Relaxed structures from a DFT study of these cases:
- a 2-atom Cu cluster on Si0.5Ge0.5(100)-(2×1), with one H on each dimer atom
- a single Cu adatom on Si0.5Ge0.5(100)-(2×1), with one H on each dimer atom
- a 3-atom Cu cluster on Si0.5Ge0.5(100)-(2×1), with one H on each dimer atom
- a 4-atom Cu cluster on Si0.5Ge0.5(100)-(2×1), with one H on each dimer atom
- a 5-atom Cu cluster on Si0.5Ge0.5(100)-(2×1), with one H on each dimer atom
- a 6-atom Cu cluster on Si0.5Ge0.5(100)-(2×1), with one H on each dimer atom

They can include metastable forms and reference structures, such as a clean host or a free molecule. Learned potentials proposed many of the starting structures, and made any amorphous part.

A slab (Cu4Ge28H24Si28), relaxed in r2SCAN+rVV10 with the first 32 atoms held:
84
Lattice="11.0667 0 0 0 11.0667 0 0 0 29.1" pbc="T T F"
H 3.598 0.842 2.015
H 9.121 0.841 2.006
H 4.704 1.916 2.021
H 10.257 1.954 2.036
H 0.807 3.582 2.037
H 6.372 3.599 2.017
H 1.93 4.685 2.029
H 7.483 4.721 2.046
H 9.133 6.326 2.044
H 3.584 6.371 2
H 4.724 7.488 2.036
H 10.237 7.505 2.044
H 0.831 9.102 2.049
H 6.342 9.119 2.042
H 1.928 10.234 2.017
H 7.467 10.225 2.018
Ge 2.767 0 2.959
Ge 8.3 0 2.959
Si 0 2.767 2.959
Ge 5.533 2.767 2.959
Ge 2.767 5.533 2.959
Si 8.3 5.533 2.959
Si 0 8.3 2.959
Si 5.533 8.3 2.959
Si 1.383 1.383 4.343
Ge 6.917 1.383 4.343
Si 4.15 4.15 4.343
Ge 9.683 4.15 4.343
Si 1.383 6.917 4.343
Si 6.917 6.917 4.343
Ge 4.15 9.683 4.343
Ge 9.683 9.683 4.343
Si 2.726 2.806 5.676
Si 0.048 5.517 5.714
Ge 5.547 5.516 5.709
Ge 2.738 8.286 5.742
Si 8.266 8.304 5.677
Si 5.551 11.055 5.705
Ge 11.064 0.04 5.761
Ge 8.336 2.732 5.796
Ge 4.138 1.397 6.991
Ge 9.678 6.933 7.005
Si 1.356 4.11 7.14
Si 6.944 4.162 7.075
Si 1.382 9.704 7.08
Ge 6.925 9.682 7.133
Si 9.712 1.373 7.241
Ge 4.141 6.878 7.178
Si 2.759 0.022 8.341
Ge 5.521 2.81 8.4
Si 8.291 5.565 8.356
Ge 11.025 8.368 8.441
Si 5.532 8.294 8.518
Si 0.033 2.723 8.587
Ge 2.734 5.471 8.596
Ge 8.332 11.037 8.666
Ge 9.681 4.268 9.826
Si 4.069 9.773 9.778
Si 1.526 1.33 9.854
Si 7.016 6.871 9.862
Ge 1.309 6.963 9.9
Ge 6.856 1.484 9.985
Ge 4.181 4.072 9.989
Si 9.748 9.639 10.091
Cu 6.144 8.973 10.654
Si 0.702 10.533 11.029
Ge 7.731 3.535 11.107
Si 5.97 5.198 11.116
Ge 2.374 8.782 11.11
Si 5.186 0.226 11.192
Ge 3.364 2.11 11.202
Si 10.636 5.981 11.168
Ge 8.863 7.681 11.215
Cu 7.705 10.509 11.35
Cu 8.23 1.546 12.246
Cu 9.842 10.941 12.183
H 11.037 5.476 12.515
H 5.663 5.607 12.517
H 2.812 8.461 12.546
H 2.79 2.542 12.575
H 0.406 10.923 12.555
H 5.126 0.056 12.674
H 8.138 3.133 12.688
H 8.445 7.933 12.673

A slab (Cu4Ge28H24Si28), relaxed in r2SCAN+rVV10 with the first 32 atoms held:
84
Lattice="11.0667 0 0 0 11.0667 0 0 0 29.1" pbc="T T F"
H 3.598 0.842 2.015
H 9.121 0.841 2.006
H 4.704 1.916 2.021
H 10.257 1.954 2.036
H 0.807 3.582 2.037
H 6.372 3.599 2.017
H 1.93 4.685 2.029
H 7.483 4.721 2.046
H 9.133 6.326 2.044
H 3.584 6.371 2
H 4.724 7.488 2.036
H 10.237 7.505 2.044
H 0.831 9.102 2.049
H 6.342 9.119 2.042
H 1.928 10.234 2.017
H 7.467 10.225 2.018
Ge 2.767 0 2.959
Ge 8.3 0 2.959
Si 0 2.767 2.959
Ge 5.533 2.767 2.959
Ge 2.767 5.533 2.959
Si 8.3 5.533 2.959
Si 0 8.3 2.959
Si 5.533 8.3 2.959
Si 1.383 1.383 4.343
Ge 6.917 1.383 4.343
Si 4.15 4.15 4.343
Ge 9.683 4.15 4.343
Si 1.383 6.917 4.343
Si 6.917 6.917 4.343
Ge 4.15 9.683 4.343
Ge 9.683 9.683 4.343
Si 2.732 2.802 5.669
Si 0.038 5.533 5.7
Ge 5.532 5.536 5.724
Si 8.26 8.307 5.695
Si 5.554 11.049 5.713
Ge 0.005 0.03 5.752
Ge 8.331 2.731 5.777
Ge 2.745 8.281 5.753
Ge 4.119 1.374 6.99
Ge 9.671 6.925 7.016
Si 6.923 4.138 7.054
Si 1.389 4.163 7.096
Si 1.367 9.684 7.086
Si 9.712 1.373 7.199
Ge 4.177 6.937 7.23
Ge 6.921 9.688 7.175
Si 8.265 5.529 8.331
Si 2.79 11.014 8.348
Ge 5.517 2.776 8.39
Si 0.063 2.755 8.464
Ge 11.022 8.348 8.463
Ge 2.715 5.518 8.594
Si 5.557 8.344 8.647
Ge 8.362 0.003 8.673
Si 1.503 1.278 9.78
Ge 9.607 4.224 9.841
Si 6.953 6.802 9.813
Ge 4.195 4.112 9.927
Si 4.039 9.725 9.876
Ge 6.845 1.458 10
Ge 1.336 7.007 9.961
Si 9.71 9.607 10.091
Cu 10.478 2.06 10.599
Si 4.859 0.506 11.063
Ge 3.191 2.256 11.138
Si 5.973 5.137 11.13
Si 10.646 5.914 11.136
Ge 8.86 7.527 11.074
Ge 7.72 3.411 11.215
Ge 2.208 8.917 11.21
Si 0.374 10.822 11.186
Cu 9.032 0.48 11.435
Cu 6.827 0.159 12.188
Cu 8.355 9.48 12.253
H 10.934 5.494 12.537
H 5.589 5.639 12.483
H 5.202 0.136 12.582
H 2.733 2.573 12.568
H 8.396 7.878 12.649
H 2.793 8.442 12.566
H 8.125 3.119 12.67
H 0.474 11.002 12.665

A slab (Cu4Ge28H24Si28), relaxed in r2SCAN+rVV10 with the first 32 atoms held:
84
Lattice="11.0667 0 0 0 11.0667 0 0 0 29.1" pbc="T T F"
H 3.598 0.842 2.015
H 9.121 0.841 2.006
H 4.704 1.916 2.021
H 10.257 1.954 2.036
H 0.807 3.582 2.037
H 6.372 3.599 2.017
H 1.93 4.685 2.029
H 7.483 4.721 2.046
H 9.133 6.326 2.044
H 3.584 6.371 2
H 4.724 7.488 2.036
H 10.237 7.505 2.044
H 0.831 9.102 2.049
H 6.342 9.119 2.042
H 1.928 10.234 2.017
H 7.467 10.225 2.018
Ge 2.767 0 2.959
Ge 8.3 0 2.959
Si 0 2.767 2.959
Ge 5.533 2.767 2.959
Ge 2.767 5.533 2.959
Si 8.3 5.533 2.959
Si 0 8.3 2.959
Si 5.533 8.3 2.959
Si 1.383 1.383 4.343
Ge 6.917 1.383 4.343
Si 4.15 4.15 4.343
Ge 9.683 4.15 4.343
Si 1.383 6.917 4.343
Si 6.917 6.917 4.343
Ge 4.15 9.683 4.343
Ge 9.683 9.683 4.343
Si 2.723 2.813 5.677
Si 0.041 5.519 5.715
Ge 5.538 5.526 5.724
Ge 2.759 8.278 5.737
Si 8.279 8.287 5.679
Si 5.55 11.042 5.703
Ge 11.057 0.043 5.756
Ge 8.32 2.755 5.786
Ge 4.114 1.374 6.979
Ge 9.652 6.888 7.036
Si 1.391 9.696 7.045
Si 1.366 4.143 7.14
Si 6.933 4.168 7.095
Ge 6.908 9.643 7.12
Si 9.693 1.4 7.208
Ge 4.201 6.951 7.216
Si 2.717 0.025 8.344
Ge 5.529 2.745 8.377
Si 8.226 5.572 8.446
Ge 0.018 8.314 8.391
Si 11.064 2.772 8.551
Ge 2.756 5.525 8.59
Ge 8.324 11.02 8.629
Si 5.587 8.33 8.68
Si 1.382 1.307 9.801
Si 4.02 9.771 9.783
Ge 4.192 4.062 9.913
Ge 9.62 4.221 9.862
Si 9.783 9.61 9.911
Ge 6.82 1.43 10.002
Si 6.926 6.878 10.008
Ge 1.324 6.96 9.969
Cu 6.503 10.032 10.208
Si 4.837 0.507 11.138
Ge 3.131 2.25 11.129
Si 6.067 4.936 11.105
Ge 8.951 7.713 11.108
Ge 2.211 8.941 11.143
Si 0.43 10.655 11.097
Ge 7.836 3.25 11.243
Si 10.623 5.938 11.186
Cu 5.321 6.987 11.95
Cu 6.985 8.633 12.067
Cu 4.701 9.28 12.082
H 0.056 0.029 12.474
H 5.601 5.386 12.544
H 2.709 2.624 12.56
H 10.991 5.518 12.57
H 8.496 8.171 12.64
H 2.967 8.75 12.558
H 4.912 11.027 12.596
H 8.253 2.905 12.681

A slab (Cu4Ge28H24Si28), relaxed in r2SCAN+rVV10 with the first 32 atoms held:
84
Lattice="11.0667 0 0 0 11.0667 0 0 0 29.1" pbc="T T F"
H 3.598 0.842 2.015
H 9.121 0.841 2.006
H 4.704 1.916 2.021
H 10.257 1.954 2.036
H 0.807 3.582 2.037
H 6.372 3.599 2.017
H 1.93 4.685 2.029
H 7.483 4.721 2.046
H 9.133 6.326 2.044
H 3.584 6.371 2
H 4.724 7.488 2.036
H 10.237 7.505 2.044
H 0.831 9.102 2.049
H 6.342 9.119 2.042
H 1.928 10.234 2.017
H 7.467 10.225 2.018
Ge 2.767 0 2.959
Ge 8.3 0 2.959
Si 0 2.767 2.959
Ge 5.533 2.767 2.959
Ge 2.767 5.533 2.959
Si 8.3 5.533 2.959
Si 0 8.3 2.959
Si 5.533 8.3 2.959
Si 1.383 1.383 4.343
Ge 6.917 1.383 4.343
Si 4.15 4.15 4.343
Ge 9.683 4.15 4.343
Si 1.383 6.917 4.343
Si 6.917 6.917 4.343
Ge 4.15 9.683 4.343
Ge 9.683 9.683 4.343
Si 2.716 2.819 5.676
Si 0.038 5.516 5.71
Ge 5.541 5.507 5.709
Ge 2.75 8.291 5.744
Si 8.27 8.3 5.686
Si 5.552 11.045 5.707
Ge 0.026 0.031 5.767
Ge 8.313 2.753 5.79
Ge 4.1 1.368 6.962
Ge 9.66 6.905 7.02
Si 1.354 4.144 7.144
Si 6.897 4.144 7.111
Si 1.447 9.729 7.113
Ge 6.924 9.667 7.146
Si 9.724 1.411 7.18
Ge 4.15 6.875 7.165
Si 2.815 0.046 8.443
Ge 5.46 2.732 8.398
Si 8.247 5.546 8.401
Ge 0.04 8.312 8.38
Si 5.511 8.275 8.523
Ge 8.379 0.013 8.585
Si 0.015 2.755 8.554
Ge 2.723 5.511 8.624
Si 4.136 9.691 9.78
Si 1.442 1.354 9.851
Ge 6.851 1.432 9.898
Ge 9.641 4.252 9.862
Si 6.903 6.889 9.88
Si 9.85 9.658 9.868
Ge 4.075 3.974 9.966
Ge 1.357 7.044 10.005
Si 5.991 4.928 11.011
Ge 8.861 7.814 11.028
Si 0.572 10.597 11.07
Ge 7.808 3.29 11.164
Si 10.57 6.042 11.156
H 7.18 10.23 11.249
Si 5.676 10.877 11.194
Ge 2.346 8.88 11.348
Ge 2.811 2.487 11.47
Cu 5.474 6.961 11.95
Cu 6.838 8.904 12.043
H 1.837 3.492 12.136
Cu 4.415 9.258 12.32
Cu 3.988 0.693 12.352
H 0.135 11.028 12.434
H 5.59 5.371 12.495
H 8.339 8.253 12.541
H 8.133 3.003 12.638
H 10.798 5.68 12.584
H 5.585 8.229 12.993

A slab (Cu4Ge28H24Si28), relaxed in PBEsol with the first 32 atoms held:
84
Lattice="11.0667 0 0 0 11.0667 0 0 0 29.1" pbc="T T F"
H 3.598 0.842 2.015
H 9.121 0.841 2.006
H 4.704 1.916 2.021
H 10.257 1.954 2.036
H 0.807 3.582 2.037
H 6.372 3.599 2.017
H 1.93 4.685 2.029
H 7.483 4.721 2.046
H 9.133 6.326 2.044
H 3.584 6.371 2
H 4.724 7.488 2.036
H 10.237 7.505 2.044
H 0.831 9.102 2.049
H 6.342 9.119 2.042
H 1.928 10.234 2.017
H 7.467 10.225 2.018
Ge 2.767 0 2.959
Ge 8.3 0 2.959
Si 0 2.767 2.959
Ge 5.533 2.767 2.959
Ge 2.767 5.533 2.959
Si 8.3 5.533 2.959
Si 0 8.3 2.959
Si 5.533 8.3 2.959
Si 1.383 1.383 4.343
Ge 6.917 1.383 4.343
Si 4.15 4.15 4.343
Ge 9.683 4.15 4.343
Si 1.383 6.917 4.343
Si 6.917 6.917 4.343
Ge 4.15 9.683 4.343
Ge 9.683 9.683 4.343
Si 2.723 2.808 5.674
Si 0.051 5.516 5.713
Ge 5.551 5.513 5.71
Ge 2.737 8.285 5.745
Si 8.266 8.301 5.675
Si 5.55 11.055 5.705
Ge -0.001 0.041 5.765
Ge 8.34 2.73 5.802
Ge 4.135 1.4 6.99
Ge 9.681 6.933 7.005
Si 1.354 4.108 7.138
Si 6.948 4.163 7.082
Si 1.383 9.703 7.087
Ge 6.924 9.68 7.129
Si 9.714 1.371 7.249
Ge 4.133 6.866 7.178
Si 2.756 0.026 8.346
Ge 5.515 2.817 8.407
Si 8.293 5.568 8.364
Si 5.527 8.291 8.507
Ge 11.021 8.37 8.451
Si 0.038 2.724 8.588
Ge 2.728 5.463 8.609
Ge 8.328 11.03 8.672
Ge 9.695 4.277 9.825
Si 4.071 9.768 9.774
Si 1.532 1.341 9.856
Si 7.009 6.881 9.857
Ge 1.304 6.963 9.911
Ge 6.866 1.494 9.989
Ge 4.176 4.066 10.009
Si 9.744 9.643 10.097
Cu 6.162 8.994 10.621
Si 0.706 10.535 11.014
Ge 7.736 3.555 11.102
Si 5.969 5.209 11.116
Ge 2.377 8.787 11.114
Si 5.198 0.22 11.186
Ge 3.389 2.078 11.205
Si 10.62 5.999 11.178
Ge 8.845 7.696 11.218
Cu 7.71 10.527 11.349
Cu 8.237 1.564 12.24
Cu 9.853 10.957 12.171
H 11.02 5.484 12.535
H 5.674 5.613 12.534
H 2.817 2.496 12.595
H 2.808 8.481 12.567
H 0.407 10.93 12.558
H 5.12 0.044 12.678
H 8.138 3.14 12.701
H 8.412 7.97 12.681

A slab (Cu4Ge28H24Si28), relaxed in rev-vdW-DF2 with the first 32 atoms held:
84
Lattice="11.0667 0 0 0 11.0667 0 0 0 29.1" pbc="T T F"
H 3.598 0.842 2.015
H 9.121 0.841 2.006
H 4.704 1.916 2.021
H 10.257 1.954 2.036
H 0.807 3.582 2.037
H 6.372 3.599 2.017
H 1.93 4.685 2.029
H 7.483 4.721 2.046
H 9.133 6.326 2.044
H 3.584 6.371 2
H 4.724 7.488 2.036
H 10.237 7.505 2.044
H 0.831 9.102 2.049
H 6.342 9.119 2.042
H 1.928 10.234 2.017
H 7.467 10.225 2.018
Ge 2.767 0 2.959
Ge 8.3 0 2.959
Si 0 2.767 2.959
Ge 5.533 2.767 2.959
Ge 2.767 5.533 2.959
Si 8.3 5.533 2.959
Si 0 8.3 2.959
Si 5.533 8.3 2.959
Si 1.383 1.383 4.343
Ge 6.917 1.383 4.343
Si 4.15 4.15 4.343
Ge 9.683 4.15 4.343
Si 1.383 6.917 4.343
Si 6.917 6.917 4.343
Ge 4.15 9.683 4.343
Ge 9.683 9.683 4.343
Si 2.723 2.807 5.685
Si 0.052 5.519 5.729
Ge 5.555 5.511 5.732
Si 8.264 8.299 5.697
Si 5.552 11.055 5.729
Ge 0.004 0.038 5.788
Ge 8.334 2.734 5.828
Ge 2.731 8.288 5.769
Ge 4.131 1.399 7.024
Ge 9.678 6.929 7.045
Si 6.943 4.162 7.134
Si 1.379 9.701 7.137
Si 1.351 4.104 7.158
Ge 4.15 6.883 7.219
Ge 6.931 9.684 7.18
Si 9.714 1.371 7.279
Si 2.763 0.019 8.401
Si 8.29 5.566 8.425
Ge 5.518 2.799 8.474
Ge 11.006 8.376 8.52
Si 0.036 2.719 8.621
Ge 2.727 5.463 8.634
Si 5.54 8.301 8.587
Ge 8.348 11.042 8.749
Si 1.509 1.327 9.908
Ge 9.685 4.249 9.9
Si 7.017 6.877 9.942
Si 4.08 9.775 9.855
Ge 1.307 6.946 9.972
Ge 6.846 1.454 10.093
Ge 4.164 4.078 10.071
Si 9.717 9.633 10.211
Cu 6.192 9.005 10.75
Si 0.69 10.53 11.103
Ge 7.715 3.516 11.205
Si 5.956 5.215 11.203
Ge 2.383 8.772 11.195
Si 5.116 0.267 11.293
Ge 3.309 2.128 11.311
Si 10.657 5.941 11.274
Ge 8.876 7.647 11.334
Cu 7.658 10.519 11.711
Cu 9.871 10.969 12.376
Cu 8.278 1.597 12.525
H 0.017 5.411 12.615
H 5.654 5.631 12.615
H 0.471 10.925 12.647
H 2.7 2.573 12.684
H 2.819 8.47 12.655
H 5.094 0.041 12.777
H 8.1 3.208 12.839
H 8.427 7.922 12.797

A slab (Cu4Ge28H24Si28), relaxed in PBEsol with the first 32 atoms held:
84
Lattice="11.0667 0 0 0 11.0667 0 0 0 29.1" pbc="T T F"
H 3.598 0.842 2.015
H 9.121 0.841 2.006
H 4.704 1.916 2.021
H 10.257 1.954 2.036
H 0.807 3.582 2.037
H 6.372 3.599 2.017
H 1.93 4.685 2.029
H 7.483 4.721 2.046
H 9.133 6.326 2.044
H 3.584 6.371 2
H 4.724 7.488 2.036
H 10.237 7.505 2.044
H 0.831 9.102 2.049
H 6.342 9.119 2.042
H 1.928 10.234 2.017
H 7.467 10.225 2.018
Ge 2.767 0 2.959
Ge 8.3 0 2.959
Si 0 2.767 2.959
Ge 5.533 2.767 2.959
Ge 2.767 5.533 2.959
Si 8.3 5.533 2.959
Si 0 8.3 2.959
Si 5.533 8.3 2.959
Si 1.383 1.383 4.343
Ge 6.917 1.383 4.343
Si 4.15 4.15 4.343
Ge 9.683 4.15 4.343
Si 1.383 6.917 4.343
Si 6.917 6.917 4.343
Ge 4.15 9.683 4.343
Ge 9.683 9.683 4.343
Si 2.719 2.818 5.672
Si 0.042 5.519 5.714
Ge 5.541 5.521 5.723
Ge 2.758 8.276 5.738
Si 8.281 8.286 5.676
Si 5.552 11.042 5.702
Ge 11.056 0.045 5.757
Ge 8.32 2.755 5.792
Ge 4.114 1.381 6.971
Ge 9.652 6.886 7.039
Si 1.391 9.697 7.047
Si 1.361 4.139 7.138
Si 6.936 4.172 7.105
Ge 6.911 9.642 7.118
Si 9.696 1.401 7.214
Ge 4.201 6.943 7.215
Si 2.716 0.033 8.336
Ge 5.53 2.744 8.385
Ge 0.018 8.316 8.399
Si 8.22 5.583 8.458
Si -0.001 2.773 8.553
Ge 2.751 5.518 8.589
Ge 8.328 11.021 8.635
Si 5.587 8.324 8.662
Si 4.029 9.769 9.747
Si 1.385 1.305 9.8
Ge 4.186 4.057 9.923
Ge 9.62 4.225 9.862
Si 9.787 9.616 9.922
Ge 6.825 1.433 10.013
Si 6.922 6.899 10.014
Ge 1.325 6.956 9.976
Cu 6.527 10.018 10.171
Si 4.846 0.486 11.119
Ge 3.141 2.227 11.135
Si 6.065 4.946 11.098
Ge 8.958 7.715 11.113
Ge 2.233 8.942 11.126
Si 0.45 10.65 11.096
Si 10.62 5.938 11.193
Ge 7.832 3.266 11.251
Cu 5.312 6.988 11.929
Cu 6.984 8.629 12.046
Cu 4.698 9.283 12.052
H 0.085 0.026 12.488
H 5.587 5.414 12.55
H 3.06 8.761 12.549
H 2.719 2.585 12.583
H 10.977 5.516 12.592
H 4.909 10.963 12.592
H 8.245 2.936 12.707
H 8.475 8.182 12.656

A slab (Cu4Ge28H24Si28), relaxed in rev-vdW-DF2 with the first 32 atoms held:
84
Lattice="11.0667 0 0 0 11.0667 0 0 0 29.1" pbc="T T F"
H 3.598 0.842 2.015
H 9.121 0.841 2.006
H 4.704 1.916 2.021
H 10.257 1.954 2.036
H 0.807 3.582 2.037
H 6.372 3.599 2.017
H 1.93 4.685 2.029
H 7.483 4.721 2.046
H 9.133 6.326 2.044
H 3.584 6.371 2
H 4.724 7.488 2.036
H 10.237 7.505 2.044
H 0.831 9.102 2.049
H 6.342 9.119 2.042
H 1.928 10.234 2.017
H 7.467 10.225 2.018
Ge 2.767 0 2.959
Ge 8.3 0 2.959
Si 0 2.767 2.959
Ge 5.533 2.767 2.959
Ge 2.767 5.533 2.959
Si 8.3 5.533 2.959
Si 0 8.3 2.959
Si 5.533 8.3 2.959
Si 1.383 1.383 4.343
Ge 6.917 1.383 4.343
Si 4.15 4.15 4.343
Ge 9.683 4.15 4.343
Si 1.383 6.917 4.343
Si 6.917 6.917 4.343
Ge 4.15 9.683 4.343
Ge 9.683 9.683 4.343
Si 2.721 2.814 5.687
Si 0.045 5.521 5.729
Ge 5.543 5.524 5.749
Si 8.273 8.284 5.695
Si 5.547 11.042 5.724
Ge 0 0.041 5.782
Ge 8.321 2.755 5.815
Ge 2.756 8.276 5.768
Ge 4.106 1.374 7.017
Si 6.932 4.165 7.146
Ge 9.652 6.888 7.071
Si 1.391 9.693 7.106
Si 9.705 1.401 7.242
Si 1.368 4.142 7.16
Ge 6.904 9.64 7.161
Ge 4.221 6.965 7.272
Si 2.726 0.017 8.415
Ge 5.527 2.739 8.451
Si 8.234 5.565 8.5
Ge 0.001 8.317 8.473
Si 0.012 2.768 8.584
Ge 2.756 5.525 8.635
Ge 8.325 11.027 8.673
Si 5.598 8.35 8.77
Si 1.373 1.302 9.864
Ge 9.64 4.209 9.924
Si 4.038 9.781 9.885
Ge 4.177 4.062 10.006
Si 9.742 9.606 10.012
Ge 6.824 1.407 10.097
Si 6.936 6.86 10.072
Ge 1.329 6.953 10.061
Cu 6.65 9.948 10.409
Si 4.839 0.513 11.232
Ge 3.099 2.248 11.245
Si 6.067 4.94 11.199
Ge 8.934 7.684 11.228
Si 0.395 10.675 11.183
Ge 7.853 3.244 11.341
Si 10.641 5.906 11.29
Ge 2.203 8.958 11.25
Cu 5.339 6.99 12.135
Cu 4.716 9.285 12.248
Cu 7.018 8.654 12.4
H 0.02 0.082 12.56
H 2.644 2.636 12.682
H 5.619 5.373 12.661
H 11.018 5.454 12.674
H 2.976 8.777 12.687
H 4.938 11.046 12.705
H 8.28 2.921 12.803
H 8.549 8.135 12.81

A slab (Cu5Ge28H24Si28, net moment 0.8 μB), relaxed in r2SCAN+rVV10 with the first 32 atoms held:
85
Lattice="11.0667 0 0 0 11.0667 0 0 0 29.1" pbc="T T F"
H 3.598 0.842 2.015
H 9.121 0.841 2.006
H 4.704 1.916 2.021
H 10.257 1.954 2.036
H 0.807 3.582 2.037
H 6.372 3.599 2.017
H 1.93 4.685 2.029
H 7.483 4.721 2.046
H 9.133 6.326 2.044
H 3.584 6.371 2
H 4.724 7.488 2.036
H 10.237 7.505 2.044
H 0.831 9.102 2.049
H 6.342 9.119 2.042
H 1.928 10.234 2.017
H 7.467 10.225 2.018
Ge 2.767 0 2.959
Ge 8.3 0 2.959
Si 0 2.767 2.959
Ge 5.533 2.767 2.959
Ge 2.767 5.533 2.959
Si 8.3 5.533 2.959
Si 0 8.3 2.959
Si 5.533 8.3 2.959
Si 1.383 1.383 4.343
Ge 6.917 1.383 4.343
Si 4.15 4.15 4.343
Ge 9.683 4.15 4.343
Si 1.383 6.917 4.343
Si 6.917 6.917 4.343
Ge 4.15 9.683 4.343
Ge 9.683 9.683 4.343
Si 2.727 2.803 5.693
Si 0.044 5.517 5.709
Ge 5.542 5.527 5.721
Ge 2.752 8.285 5.743
Si 8.264 8.29 5.68
Si 5.531 11.063 5.708
Ge 0.012 0.039 5.76
Ge 8.328 2.743 5.784
Ge 4.113 1.379 7.034
Ge 9.66 6.898 7.012
Si 1.359 4.13 7.134
Si 6.934 4.157 7.079
Si 1.409 9.709 7.08
Ge 6.891 9.669 7.104
Si 9.714 1.387 7.191
Ge 4.18 6.935 7.196
Ge 5.523 2.796 8.424
Si 8.274 5.532 8.392
Ge 11.057 8.335 8.391
Si 2.763 11.053 8.431
Si 0.006 2.752 8.557
Ge 2.733 5.528 8.586
Si 5.549 8.339 8.608
Ge 8.315 11.047 8.572
Si 1.407 1.309 9.836
Si 6.967 6.877 9.849
Ge 9.634 4.213 9.867
Ge 1.308 6.993 9.939
Si 9.723 9.626 9.922
Si 4.101 9.735 9.914
Ge 6.906 1.464 9.978
Ge 4.187 4.131 9.968
Si 4.878 0.612 11.078
Si 6.057 5.085 11.122
Si 10.607 5.969 11.139
Ge 8.897 7.674 11.09
Si 0.481 10.599 11.079
Ge 3.144 2.282 11.169
Ge 2.236 8.881 11.209
Ge 7.786 3.387 11.257
Cu 5.987 7.298 12.022
Cu 5.208 9.522 12.04
Cu 9.305 10.653 12.05
Cu 7.033 0.283 12.093
H 5.693 5.665 12.543
Cu 7.514 9.093 12.528
H 10.995 11.031 12.486
H 5.232 0.193 12.607
H 2.762 2.584 12.626
H 10.916 5.602 12.55
H 8.186 3.075 12.71
H 8.595 7.876 12.723
H 2.61 8.552 12.67

A slab (Cu5Ge28H24Si28, net moment 0.8 μB), relaxed in r2SCAN+rVV10 with the first 32 atoms held:
85
Lattice="11.0667 0 0 0 11.0667 0 0 0 29.1" pbc="T T F"
H 3.598 0.842 2.015
H 9.121 0.841 2.006
H 4.704 1.916 2.021
H 10.257 1.954 2.036
H 0.807 3.582 2.037
H 6.372 3.599 2.017
H 1.93 4.685 2.029
H 7.483 4.721 2.046
H 9.133 6.326 2.044
H 3.584 6.371 2
H 4.724 7.488 2.036
H 10.237 7.505 2.044
H 0.831 9.102 2.049
H 6.342 9.119 2.042
H 1.928 10.234 2.017
H 7.467 10.225 2.018
Ge 2.767 0 2.959
Ge 8.3 0 2.959
Si 0 2.767 2.959
Ge 5.533 2.767 2.959
Ge 2.767 5.533 2.959
Si 8.3 5.533 2.959
Si 0 8.3 2.959
Si 5.533 8.3 2.959
Si 1.383 1.383 4.343
Ge 6.917 1.383 4.343
Si 4.15 4.15 4.343
Ge 9.683 4.15 4.343
Si 1.383 6.917 4.343
Si 6.917 6.917 4.343
Ge 4.15 9.683 4.343
Ge 9.683 9.683 4.343
Si 2.73 2.803 5.666
Si 0.037 5.521 5.7
Ge 5.555 5.515 5.716
Ge 2.746 8.285 5.739
Si 8.255 8.296 5.686
Si 5.541 11.053 5.715
Ge 0.001 0.049 5.766
Ge 8.33 2.747 5.808
Ge 4.12 1.396 7.006
Ge 9.645 6.892 7.009
Si 1.366 4.13 7.084
Si 6.942 4.173 7.11
Si 1.399 9.71 7.068
Ge 6.889 9.652 7.141
Si 9.721 1.399 7.239
Ge 4.18 6.91 7.165
Si 2.771 0.001 8.381
Ge 5.543 2.772 8.424
Si 8.283 5.551 8.44
Ge 11.029 8.341 8.369
Ge 2.744 5.49 8.546
Si 0.066 2.784 8.559
Si 5.531 8.278 8.609
Ge 8.325 11.028 8.614
Si 1.45 1.308 9.822
Si 4.103 9.744 9.835
Ge 9.688 4.226 9.88
Si 6.98 6.894 9.932
Ge 1.334 6.992 9.888
Si 9.757 9.611 9.927
Ge 6.861 1.404 9.954
Ge 4.141 4.061 9.998
Si 4.993 0.464 11.109
Si 6.174 4.936 11.081
Si 10.578 6.056 11.147
Ge 2.174 8.982 11.086
Si 0.429 10.677 11.067
Ge 3.228 2.123 11.222
Ge 7.883 3.235 11.194
Ge 8.852 7.786 11.211
Cu 5.816 7.103 12.013
Cu 5.047 9.328 12.022
Cu 4.015 5.292 12.089
Cu 1.738 5.965 12.14
Cu 3.52 7.543 12.546
H 5.359 10.956 12.531
H 0.113 11.065 12.472
H 5.812 5.366 12.607
H 0.059 5.638 12.562
H 2.812 2.438 12.669
H 8.237 2.925 12.657
H 8.46 8.15 12.656
H 2.434 8.764 12.724
